Relaxed structures from a DFT study of Ge on B's site at the coherent twin boundary on (111) in BN (F-43m)

They can include metastable forms and reference structures, such as a clean host or a free molecule. Learned potentials proposed many of the starting structures, and made any amorphous part.

A guest at one site (B191GeN192, charge +1), relaxed in r2SCAN:
384
Lattice="7.6573 -4.4209 0 0 8.8419 0 0 0 33.382" pbc="T T T"
N 6.353 -2.204 1.549
N 2.552 -0.179 1.485
N 0.003 0.001 1.548
N 5.102 0.001 1.548
N 7.638 0.021 1.549
N 6.409 2.217 1.549
N 1.121 2.3 1.485
N 3.983 2.3 1.485
N 2.552 4.417 1.548
N 5.124 4.441 1.549
N 1.268 6.604 1.549
N 3.837 6.604 1.549
B 5.105 -2.948 2.075
B 7.593 -2.941 2.072
B 3.855 -0.796 2.072
B 6.374 -0.733 2.078
Ge 2.552 1.473 2.078
B 5.169 1.48 2.072
B 1.239 3.736 2.072
B 3.866 3.736 2.072
B 6.388 3.688 2.078
B 0 5.894 2.075
B 2.552 5.887 2.078
B 1.25 8.046 2.072
N 5.105 -2.948 3.644
N 7.655 -2.946 3.643
N 3.828 -0.739 3.643
N 6.38 -0.737 3.642
N 5.107 1.475 3.643
N 1.274 3.685 3.643
N 3.831 3.685 3.643
N 6.382 3.684 3.642
N 0 5.894 3.644
N 2.552 5.894 3.642
N 1.276 8.102 3.643
N 2.552 1.473 3.834
B 5.11 -1.478 4.176
B 7.653 -1.471 4.175
B 1.246 0.719 4.229
B 3.859 0.719 4.229
B 6.387 0.734 4.176
B 5.109 2.95 4.175
B 7.652 2.943 4.176
B 2.552 2.982 4.229
B 1.275 5.164 4.176
B 3.83 5.164 4.176
B 6.375 5.155 4.176
B 2.552 7.363 4.175
N 2.552 -1.474 5.73
N 5.107 -1.475 5.731
N 6.383 0.735 5.731
N 0 2.947 5.73
N 5.105 2.947 5.73
N 7.655 2.946 5.731
N 1.276 5.16 5.731
N 3.828 5.16 5.731
N 6.379 5.156 5.731
N 1.261 0.728 5.758
N 3.844 0.728 5.758
N 2.552 2.965 5.758
B 3.83 -2.21 6.26
B 6.381 -2.212 6.26
B 2.552 -0.008 6.273
B 5.115 -0.006 6.273
B 1.27 2.214 6.273
B 3.835 2.214 6.273
B 6.381 2.209 6.26
B 0.001 4.422 6.26
B 2.552 4.432 6.273
B 5.104 4.422 6.26
B 7.647 4.415 6.273
B 1.275 6.632 6.26
N 3.829 -2.21 7.812
N 6.382 -2.212 7.812
N 2.552 -0.002 7.817
N 5.11 -0.003 7.819
N 1.275 2.211 7.817
N 3.83 2.211 7.817
N 6.381 2.209 7.812
N 0.001 4.421 7.812
N 2.552 4.427 7.819
N 5.104 4.421 7.812
N 7.652 4.418 7.819
N 1.276 6.632 7.812
B 5.105 -2.948 8.345
B 7.655 -2.949 8.348
B 3.831 -0.739 8.348
B 6.384 -0.738 8.348
B 2.552 1.473 8.348
B 5.107 1.472 8.348
B 1.276 3.686 8.348
B 3.829 3.686 8.348
B 6.379 3.683 8.348
B 0 5.894 8.345
B 2.552 5.897 8.348
B 1.274 8.103 8.348
N 5.105 -2.947 9.909
N 1.276 -0.737 9.911
N 3.829 -0.737 9.911
N 6.383 -0.738 9.911
N 0 1.473 9.911
N 2.553 1.473 9.91
N 5.105 1.473 9.911
N 1.276 3.685 9.911
N 3.829 3.685 9.911
N 6.38 3.683 9.911
N 0 5.894 9.909
N 2.553 5.896 9.911
B 3.829 -2.211 10.44
B 6.381 -2.211 10.44
B 2.553 -0.001 10.44
B 5.106 -0.001 10.44
B 1.276 2.21 10.44
B 3.829 2.21 10.44
B 6.381 2.21 10.44
B 0 4.421 10.44
B 2.553 4.422 10.44
B 5.105 4.421 10.44
B 1.276 6.631 10.44
B -0.001 8.841 10.44
N 3.829 -2.211 11.992
N 6.381 -2.211 11.992
N 0 0 11.992
N 2.553 0 11.991
N 5.105 0 11.992
N 1.276 2.21 11.991
N 3.829 2.21 11.991
N 6.381 2.21 11.992
N 0 4.421 11.992
N 2.553 4.421 11.992
N 5.105 4.421 11.992
N 1.276 6.631 11.992
B 6.381 -3.684 12.517
B 2.553 -1.474 12.516
B 5.105 -1.474 12.517
B 1.276 0.737 12.516
B 3.829 0.737 12.516
B 6.381 0.737 12.517
B 0 2.947 12.516
B 2.553 2.947 12.516
B 5.105 2.947 12.516
B 1.276 5.158 12.517
B 3.829 5.158 12.517
B 0 7.368 12.517
N 6.381 -3.684 14.072
N 2.553 -1.474 14.071
N 5.105 -1.474 14.072
N 1.276 0.737 14.071
N 3.829 0.737 14.071
N 6.381 0.737 14.072
N 0 2.947 14.072
N 2.553 2.947 14.071
N 5.105 2.947 14.071
N 1.276 5.158 14.072
N 3.829 5.158 14.072
N 0 7.368 14.072
B 5.105 -2.947 14.594
B 1.276 -0.737 14.594
B 3.829 -0.737 14.594
B 6.381 -0.737 14.594
B 0 1.473 14.594
B 2.553 1.474 14.594
B 5.105 1.473 14.594
B 1.276 3.684 14.594
B 3.829 3.684 14.594
B 6.381 3.684 14.594
B 0 5.894 14.594
B 2.553 5.894 14.594
N 5.105 -2.947 16.152
N 1.276 -0.737 16.152
N 3.829 -0.737 16.152
N 6.381 -0.737 16.152
N 0 1.474 16.152
N 2.553 1.474 16.152
N 5.105 1.474 16.152
N 1.276 3.684 16.152
N 3.829 3.684 16.152
N 6.381 3.684 16.152
N 0 5.894 16.152
N 2.553 5.894 16.152
B 3.829 -2.211 16.673
B 6.381 -2.211 16.673
B 0 0 16.673
B 2.553 0 16.673
B 5.105 0 16.673
B 1.276 2.21 16.673
B 3.829 2.21 16.673
B 6.381 2.21 16.673
B 0 4.421 16.673
B 2.553 4.421 16.673
B 5.105 4.421 16.673
B 1.276 6.631 16.673
N 3.829 -2.211 18.233
N 6.381 -2.211 18.233
N 0 0 18.232
N 2.553 0 18.232
N 5.105 0 18.232
N 1.276 2.21 18.232
N 3.829 2.21 18.232
N 6.381 2.21 18.233
N 0 4.421 18.233
N 2.553 4.421 18.232
N 5.105 4.421 18.233
N 1.276 6.631 18.233
B 6.381 -3.684 18.752
B 2.553 -1.474 18.752
B 5.105 -1.474 18.752
B 1.276 0.737 18.752
B 3.829 0.737 18.752
B 6.381 0.737 18.752
B 0 2.947 18.752
B 2.553 2.947 18.752
B 5.105 2.947 18.752
B 1.276 5.158 18.752
B 3.829 5.158 18.752
B 0 7.368 18.752
N 6.381 -3.684 20.314
N 2.552 -1.474 20.314
N 5.105 -1.474 20.314
N 1.276 0.737 20.314
N 3.829 0.737 20.314
N 6.381 0.737 20.314
N 0 2.947 20.314
N 2.552 2.947 20.314
N 5.105 2.947 20.314
N 1.276 5.158 20.314
N 3.829 5.158 20.314
N 0 7.368 20.314
B 5.105 -2.947 20.831
B 1.276 -0.737 20.831
B 3.829 -0.737 20.831
B 6.381 -0.737 20.831
B 0 1.473 20.831
B 2.552 1.473 20.831
B 5.105 1.473 20.831
B 1.276 3.684 20.831
B 3.829 3.684 20.831
B 6.381 3.684 20.831
B 0 5.894 20.831
B 2.552 5.894 20.831
N 5.105 -2.947 22.396
N 1.276 -0.737 22.396
N 3.829 -0.737 22.396
N 6.381 -0.737 22.396
N 0 1.473 22.396
N 2.552 1.473 22.396
N 5.105 1.473 22.396
N 1.276 3.684 22.396
N 3.829 3.684 22.396
N 6.381 3.684 22.396
N 0 5.894 22.396
N 2.552 5.894 22.396
B 3.829 -2.211 22.911
B 6.381 -2.211 22.911
B 0 0 22.911
B 2.552 0 22.911
B 5.105 0 22.911
B 1.276 2.21 22.911
B 3.829 2.21 22.911
B 6.381 2.21 22.911
B 0 4.421 22.911
B 2.552 4.421 22.911
B 5.105 4.421 22.911
B 1.276 6.631 22.911
N 3.829 -2.211 24.477
N 6.381 -2.211 24.477
N 0 0 24.477
N 2.552 0 24.477
N 5.105 0 24.477
N 1.276 2.21 24.477
N 3.829 2.21 24.477
N 6.381 2.21 24.477
N 0 4.421 24.477
N 2.552 4.421 24.477
N 5.105 4.421 24.477
N 1.276 6.631 24.477
B 6.381 -3.684 24.996
B 2.552 -1.474 24.996
B 5.105 -1.474 24.996
B 1.276 0.737 24.996
B 3.829 0.737 24.996
B 6.381 0.737 24.996
B 0 2.947 24.996
B 2.552 2.947 24.996
B 5.105 2.947 24.996
B 1.276 5.158 24.996
B 3.829 5.158 24.996
B 0 7.368 24.996
N 6.381 -3.684 26.577
N 2.552 -1.474 26.578
N 5.105 -1.474 26.577
N 1.276 0.737 26.577
N 3.828 0.737 26.577
N 6.381 0.737 26.577
N 0 2.947 26.578
N 2.552 2.947 26.577
N 5.105 2.947 26.578
N 1.276 5.157 26.577
N 3.829 5.157 26.577
N 0 7.368 26.577
B 3.829 -2.211 27.093
B 6.381 -2.211 27.093
B 0 0 27.092
B 2.552 0 27.092
B 5.104 0 27.092
B 1.276 2.21 27.092
B 3.829 2.21 27.092
B 6.381 2.21 27.093
B 0 4.421 27.093
B 2.552 4.42 27.092
B 5.105 4.421 27.093
B 1.276 6.631 27.093
N 3.829 -2.211 28.663
N 6.381 -2.21 28.663
N 0.001 0 28.661
N 2.552 0 28.663
N 5.104 0 28.661
N 1.276 2.21 28.663
N 3.829 2.21 28.663
N 6.382 2.211 28.663
N 0 4.421 28.663
N 2.552 4.42 28.661
N 5.105 4.421 28.663
N 1.276 6.631 28.663
B 5.105 -2.948 29.175
B 1.276 -0.737 29.173
B 3.829 -0.737 29.173
B 6.379 -0.736 29.172
B 0 1.473 29.173
B 2.552 1.473 29.173
B 5.105 1.473 29.173
B 1.276 3.684 29.173
B 3.829 3.684 29.173
B 6.383 3.685 29.172
B 0 5.894 29.175
B 2.552 5.892 29.172
N 1.277 -0.738 30.747
N 3.828 -0.738 30.747
N 6.376 -0.734 30.744
N -0.001 1.474 30.747
N 2.552 1.473 30.749
N 5.105 1.475 30.747
N 1.275 3.684 30.747
N 3.83 3.684 30.747
N 6.386 3.687 30.744
N 2.552 5.889 30.744
N 5.105 -2.948 30.75
N 0 5.894 30.75
B 7.648 -1.468 31.249
B 5.114 2.953 31.249
B 2.552 7.357 31.249
B 6.382 -3.683 31.259
B 5.103 -1.474 31.259
B 1.275 0.736 31.254
B 3.83 0.736 31.254
B 6.38 0.738 31.259
B 2.552 2.949 31.254
B 1.275 5.156 31.259
B 3.829 5.156 31.259
B 0.002 7.368 31.259
N 6.383 -3.681 32.837
N 5.1 -1.474 32.837
N 7.639 -1.463 32.814
N 1.275 0.736 32.838
N 3.83 0.736 32.838
N 6.379 0.74 32.837
N 2.552 2.949 32.838
N 5.123 2.958 32.814
N 1.274 5.154 32.837
N 3.831 5.154 32.837
N 2.552 7.347 32.814
N 0.004 7.368 32.837
B 6.37 -2.208 33.35
B 2.552 -0.043 33.306
B 7.649 0.008 33.35
B 1.24 2.231 33.306
B 3.865 2.231 33.306
B 6.392 2.213 33.35
B 5.113 4.429 33.35
B 1.273 6.62 33.35
B 3.831 6.62 33.35
B 5.108 -0.002 33.353
B 2.552 4.424 33.353
B 7.655 4.419 33.353

A guest at one site (B191GeN192, charge +1), relaxed in r2SCAN:
384
Lattice="7.6573 -4.4209 0 0 8.8419 0 0 0 33.382" pbc="T T T"
N 3.828 -2.21 1.557
N 6.379 -2.209 1.559
N 2.555 0.002 1.559
N 5.105 0 1.559
N 1.279 2.212 1.559
N 3.83 2.211 1.557
N 6.382 2.208 1.559
N 0 4.421 1.557
N 2.553 4.421 1.559
N 5.103 4.423 1.559
N 1.276 6.629 1.559
N 0 0 1.75
B 5.101 -2.944 2.091
B 1.307 -0.754 2.144
B 3.835 -0.739 2.091
B 6.38 -0.73 2.091
B 0 1.509 2.144
B 2.557 1.477 2.091
B 5.1 1.47 2.091
B 1.278 3.691 2.091
B 3.823 3.682 2.091
B 6.351 3.667 2.144
B 0 5.89 2.091
B 2.558 5.891 2.091
N 5.105 -2.947 3.645
N 3.831 -0.738 3.646
N 6.382 -0.734 3.646
N 2.553 1.474 3.645
N 5.103 1.473 3.646
N 1.276 3.687 3.646
N 3.827 3.683 3.646
N 0 5.895 3.645
N 2.555 5.894 3.646
N 1.292 -0.745 3.673
N 0 1.492 3.673
N 6.366 3.676 3.673
B 6.375 -3.68 4.189
B 2.563 -1.479 4.19
B 5.106 -1.472 4.176
B 1.283 0.741 4.189
B 3.829 0.736 4.176
B 6.38 0.738 4.176
B 2.551 2.949 4.176
B 5.095 2.942 4.19
B 0 2.959 4.19
B 1.278 5.159 4.176
B 3.829 5.156 4.176
B 0 7.361 4.189
N 6.38 -3.683 5.734
N 2.558 -1.476 5.735
N 5.106 -1.473 5.728
N 1.278 0.738 5.734
N 3.828 0.736 5.728
N 6.381 0.738 5.728
N 2.552 2.948 5.728
N 5.1 2.945 5.735
N 0 2.953 5.735
N 1.277 5.159 5.728
N 3.829 5.157 5.728
N 0 7.367 5.734
B 3.831 -2.211 6.26
B 6.381 -2.208 6.26
B 0 0 6.26
B 2.555 -0.001 6.26
B 5.105 0 6.256
B 1.277 2.213 6.26
B 3.826 2.209 6.26
B 6.379 2.209 6.26
B 0 4.424 6.26
B 2.553 4.421 6.256
B 5.103 4.42 6.26
B 1.278 6.63 6.26
N 3.83 -2.211 7.81
N 6.381 -2.209 7.81
N 0 0 7.809
N 2.553 0 7.81
N 5.105 0 7.808
N 1.277 2.212 7.81
N 3.827 2.21 7.81
N 6.381 2.211 7.81
N 0 4.423 7.81
N 2.553 4.421 7.808
N 5.105 4.421 7.81
N 1.277 6.631 7.81
B 5.105 -2.947 8.341
B 1.277 -0.737 8.34
B 3.83 -0.737 8.34
B 6.381 -0.736 8.34
B 0 1.475 8.34
B 2.552 1.474 8.341
B 5.104 1.474 8.34
B 1.276 3.685 8.34
B 3.828 3.684 8.34
B 6.381 3.684 8.34
B 0 5.895 8.341
B 2.553 5.895 8.34
N 5.105 -2.947 9.906
N 1.277 -0.736 9.906
N 3.829 -0.737 9.906
N 6.381 -0.736 9.906
N 0 1.474 9.906
N 2.552 1.474 9.906
N 5.105 1.474 9.906
N 1.276 3.685 9.906
N 3.829 3.684 9.906
N 6.381 3.684 9.906
N 0 5.895 9.906
N 2.553 5.895 9.906
B 3.829 -2.21 10.433
B 6.381 -2.21 10.433
B 0 0 10.433
B 2.553 0 10.433
B 5.105 0 10.433
B 1.276 2.211 10.433
B 3.829 2.211 10.433
B 6.381 2.211 10.433
B 0 4.422 10.433
B 2.553 4.421 10.433
B 5.105 4.421 10.433
B 1.277 6.632 10.433
N 3.829 -2.21 11.987
N 6.381 -2.21 11.987
N 0 0 11.987
N 2.553 0 11.987
N 5.105 0 11.987
N 1.276 2.211 11.987
N 3.829 2.211 11.987
N 6.381 2.211 11.987
N 0 4.421 11.987
N 2.553 4.421 11.987
N 5.105 4.421 11.987
N 1.277 6.632 11.987
B 6.381 -3.684 12.51
B 2.553 -1.473 12.51
B 5.105 -1.473 12.51
B 1.276 0.737 12.51
B 3.829 0.737 12.51
B 6.381 0.737 12.51
B 0 2.948 12.51
B 2.553 2.948 12.51
B 5.105 2.948 12.51
B 1.276 5.158 12.51
B 3.829 5.158 12.51
B 0 7.369 12.51
N 6.381 -3.684 14.068
N 2.553 -1.473 14.068
N 5.105 -1.473 14.068
N 1.276 0.737 14.068
N 3.829 0.737 14.068
N 6.381 0.737 14.068
N 0 2.948 14.068
N 2.553 2.948 14.068
N 5.105 2.948 14.068
N 1.276 5.158 14.068
N 3.829 5.158 14.068
N 0 7.369 14.068
B 5.105 -2.947 14.589
B 1.276 -0.736 14.589
B 3.829 -0.736 14.589
B 6.381 -0.736 14.589
B 0 1.474 14.589
B 2.553 1.474 14.589
B 5.105 1.474 14.589
B 1.276 3.685 14.589
B 3.829 3.685 14.589
B 6.381 3.685 14.589
B 0 5.895 14.589
B 2.553 5.895 14.589
N 5.105 -2.947 16.148
N 1.276 -0.736 16.148
N 3.829 -0.736 16.148
N 6.381 -0.736 16.148
N 0 1.474 16.148
N 2.553 1.474 16.148
N 5.105 1.474 16.148
N 1.276 3.685 16.148
N 3.829 3.685 16.148
N 6.381 3.685 16.148
N 0 5.895 16.148
N 2.553 5.895 16.148
B 3.829 -2.21 16.668
B 6.381 -2.21 16.668
B 0 0 16.668
B 2.553 0 16.668
B 5.105 0 16.668
B 1.276 2.211 16.668
B 3.829 2.211 16.668
B 6.381 2.211 16.668
B 0 4.421 16.668
B 2.553 4.421 16.668
B 5.105 4.421 16.668
B 1.276 6.632 16.668
N 3.829 -2.21 18.23
N 6.381 -2.21 18.23
N 0 0 18.23
N 2.553 0 18.23
N 5.105 0 18.23
N 1.276 2.211 18.23
N 3.829 2.211 18.23
N 6.381 2.211 18.23
N 0 4.421 18.23
N 2.553 4.421 18.23
N 5.105 4.421 18.23
N 1.276 6.632 18.23
B 6.381 -3.684 18.747
B 2.553 -1.473 18.747
B 5.105 -1.473 18.747
B 1.276 0.737 18.747
B 3.829 0.737 18.747
B 6.381 0.737 18.747
B 0 2.948 18.747
B 2.553 2.948 18.747
B 5.105 2.948 18.747
B 1.276 5.158 18.747
B 3.829 5.158 18.747
B 0 7.369 18.747
N 6.381 -3.684 20.311
N 2.553 -1.473 20.311
N 5.105 -1.473 20.311
N 1.276 0.737 20.311
N 3.829 0.737 20.311
N 6.381 0.737 20.311
N 0 2.948 20.311
N 2.553 2.948 20.311
N 5.105 2.948 20.311
N 1.276 5.158 20.311
N 3.829 5.158 20.311
N 0 7.369 20.311
B 5.105 -2.947 20.827
B 1.276 -0.736 20.827
B 3.829 -0.736 20.827
B 6.381 -0.736 20.827
B 0 1.474 20.827
B 2.553 1.474 20.827
B 5.105 1.474 20.827
B 1.276 3.684 20.827
B 3.829 3.684 20.827
B 6.381 3.684 20.827
B 0 5.895 20.827
B 2.553 5.895 20.827
N 5.105 -2.947 22.394
N 1.276 -0.736 22.394
N 3.829 -0.736 22.394
N 6.381 -0.736 22.394
N 0 1.474 22.394
N 2.553 1.474 22.394
N 5.105 1.474 22.394
N 1.276 3.684 22.394
N 3.829 3.684 22.394
N 6.381 3.684 22.394
N 0 5.895 22.394
N 2.553 5.895 22.394
B 3.829 -2.21 22.907
B 6.381 -2.21 22.907
B 0 0 22.907
B 2.553 0 22.907
B 5.105 0 22.907
B 1.277 2.211 22.907
B 3.829 2.211 22.907
B 6.381 2.211 22.907
B 0 4.421 22.907
B 2.553 4.421 22.907
B 5.105 4.421 22.907
B 1.276 6.632 22.907
N 3.829 -2.21 24.476
N 6.381 -2.21 24.476
N 0 0 24.476
N 2.553 0.001 24.476
N 5.105 0 24.476
N 1.277 2.211 24.476
N 3.829 2.211 24.476
N 6.381 2.211 24.476
N 0 4.421 24.476
N 2.553 4.421 24.476
N 5.105 4.421 24.476
N 1.276 6.632 24.476
B 6.381 -3.684 24.992
B 2.552 -1.473 24.992
B 5.105 -1.473 24.993
B 1.277 0.737 24.992
B 3.829 0.737 24.993
B 6.381 0.737 24.993
B 0 2.947 24.992
B 2.553 2.948 24.993
B 5.105 2.948 24.992
B 1.277 5.158 24.993
B 3.829 5.158 24.993
B 0 7.369 24.992
N 6.381 -3.684 26.577
N 2.552 -1.473 26.575
N 5.105 -1.473 26.577
N 1.276 0.737 26.577
N 3.829 0.737 26.577
N 6.381 0.737 26.577
N 0 2.947 26.575
N 2.553 2.948 26.577
N 5.106 2.948 26.575
N 1.276 5.158 26.577
N 3.828 5.158 26.577
N 0 7.369 26.577
B 3.827 -2.209 27.089
B 6.381 -2.21 27.089
B 0 0 27.089
B 2.553 0 27.089
B 5.105 0 27.091
B 1.277 2.211 27.089
B 3.831 2.212 27.089
B 6.381 2.211 27.089
B 0 4.419 27.089
B 2.553 4.421 27.091
B 5.105 4.421 27.089
B 1.277 6.632 27.089
N 3.824 -2.207 28.659
N 6.38 -2.21 28.662
N 0 0 28.664
N 2.553 0.001 28.662
N 5.105 0 28.665
N 1.278 2.211 28.662
N 3.834 2.214 28.659
N 6.382 2.21 28.662
N 0 4.416 28.659
N 2.553 4.421 28.665
N 5.105 4.422 28.662
N 1.276 6.631 28.662
B 5.096 -2.941 29.164
B 1.278 -0.737 29.17
B 3.828 -0.735 29.175
B 6.381 -0.738 29.175
B 0 1.476 29.17
B 2.562 1.48 29.164
B 5.107 1.474 29.175
B 1.277 3.683 29.175
B 3.83 3.686 29.175
B 6.38 3.684 29.17
B 0 5.884 29.164
B 2.551 5.895 29.175
N 5.087 -2.936 30.729
N 2.571 1.485 30.729
N 0 5.874 30.729
N 1.278 -0.737 30.753
N 3.826 -0.733 30.753
N 6.379 -0.74 30.753
N 0 1.476 30.753
N 5.11 1.474 30.753
N 1.279 3.681 30.753
N 3.831 3.688 30.753
N 6.38 3.684 30.753
N 2.548 5.895 30.753
B 6.345 -3.663 31.221
B 1.313 0.758 31.221
B 0 7.326 31.221
B 2.555 -1.475 31.269
B 5.097 -1.465 31.265
B 3.84 0.74 31.265
B 6.378 0.726 31.265
B 5.102 2.946 31.269
B 0 2.951 31.269
B 2.561 2.956 31.265
B 1.279 5.147 31.265
B 3.818 5.161 31.265
N 6.226 -3.594 32.783
N 2.55 -1.472 32.846
N 5.086 -1.452 32.847
N 3.857 0.744 32.847
N 6.373 0.71 32.847
N 1.431 0.827 32.783
N 0 2.944 32.846
N 5.108 2.949 32.846
N 2.572 2.968 32.847
N 1.285 5.131 32.847
N 3.801 5.165 32.847
N 0 7.19 32.783
B 3.822 -2.206 33.376
B 6.344 -2.158 33.369
Ge 0 0 33.376
B 2.617 0.007 33.369
B 5.105 0 33.373
B 3.836 2.215 33.376
B 6.355 2.152 33.369
B 1.314 2.263 33.369
B 0 4.414 33.376
B 2.553 4.421 33.373
B 5.041 4.428 33.369
B 1.303 6.573 33.369
